Relaxed crystal structures

Ca4MgN (Cmcm), relaxed in r2SCAN+rVV10:
{"group": "Cmcm", "cell": {"a": 5.06, "b": 18.553, "c": 7.177}, "sites": [["Ca", "4a", 0, 0, 0], ["Ca", "4c", 0, 0.4141, 0.25], ["Ca", "8f", 0, 0.1809, 0.5186], ["Mg", "4c", 0, 0.6142, 0.25], ["N", "4c", 0, 0.907, 0.25]]}

Mg2CrN3 (Cmc21), relaxed in r2SCAN+rVV10:
{"group": "Cmc2_1", "cell": {"a": 10.078, "b": 5.9, "c": 4.598}, "sites": [["Mg", "8b", 0.1636, 0.1686, 0], ["Cr", "4a", 0, 0.3273, 0.4692], ["N", "4a", 0, 0.3709, 0.075], ["N", "8b", 0.1494, 0.1836, 0.5267]]}

Mg4VN4 (P-1), relaxed in r2SCAN+rVV10:
{"group": "P-1", "cell": {"a": 5.332, "b": 5.327, "c": 8.158, "alpha": 71.44, "beta": 84.16, "gamma": 69.51}, "sites": [["Mg", "2i", 0.2282, 0.3315, 0.2948], ["Mg", "2i", 0.2452, 0.5488, 0.9186], ["Mg", "2i", 0.2475, 0.9598, 0.094], ["Mg", "2i", 0.2561, 0.7429, 0.5024], ["V", "2i", 0.2284, 0.1109, 0.7345], ["N", "2i", 0.0114, 0.303, 0.8805], ["N", "2i", 0.0139, 0.9195, 0.696], ["N", "2i", 0.3314, 0.3123, 0.5358], ["N", "2i", 0.4909, 0.8183, 0.8801]]}

MgMnN2 (R-3m), relaxed in r2SCAN+rVV10:
{"group": "R-3m", "cell": {"a": 2.913, "c": 14.66}, "sites": [["Mg", "3a", 0, 0, 0], ["Mn", "3b", 0, 0, 0.5], ["N", "6c", 0, 0, 0.2416]]}

MgCrN2 (R-3m), relaxed in r2SCAN+rVV10:
{"group": "R-3m", "cell": {"a": 2.931, "c": 14.707}, "sites": [["Mg", "3a", 0, 0, 0], ["Cr", "3b", 0, 0, 0.5], ["N", "6c", 0, 0, 0.2422]]}

Ca2Eu2Mg2N (I41/amd), relaxed in r2SCAN+rVV10:
{"group": "I4_1/amd", "origin": 2, "cell": {"a": 5.09, "c": 30.017}, "sites": [["Ca", "8e", 0, 0.25, 0.7952], ["Eu", "8e", 0, 0.25, 0.1255], ["Mg", "8e", 0, 0.25, 0.2837], ["N", "4a", 0, 0.75, 0.125]]}

EuMg2Al2N4 (Cm), relaxed in r2SCAN+rVV10:
{"group": "Cm", "cell": {"a": 11.481, "b": 3.282, "c": 8.134, "beta": 134.64}, "sites": [["Eu", "2a", 0, 0, 0], ["Mg", "2a", 0.1826, 0, 0.5539], ["Mg", "2a", 0.6489, 0, 0.8336], ["Al", "2a", 0.3829, 0, 0.1922], ["Al", "2a", 0.8204, 0, 0.4627], ["N", "2a", 0.2721, 0, 0.8763], ["N", "2a", 0.4064, 0, 0.6371], ["N", "2a", 0.6036, 0, 0.3477], ["N", "2a", 0.8083, 0, 0.2191]]}

Gd3MgN (Pm-3m), relaxed in r2SCAN+rVV10:
{"group": "Pm-3m", "cell": {"a": 4.911}, "sites": [["Gd", "3c", 0, 0.5, 0.5], ["Mg", "1a", 0, 0, 0], ["N", "1b", 0.5, 0.5, 0.5]]}
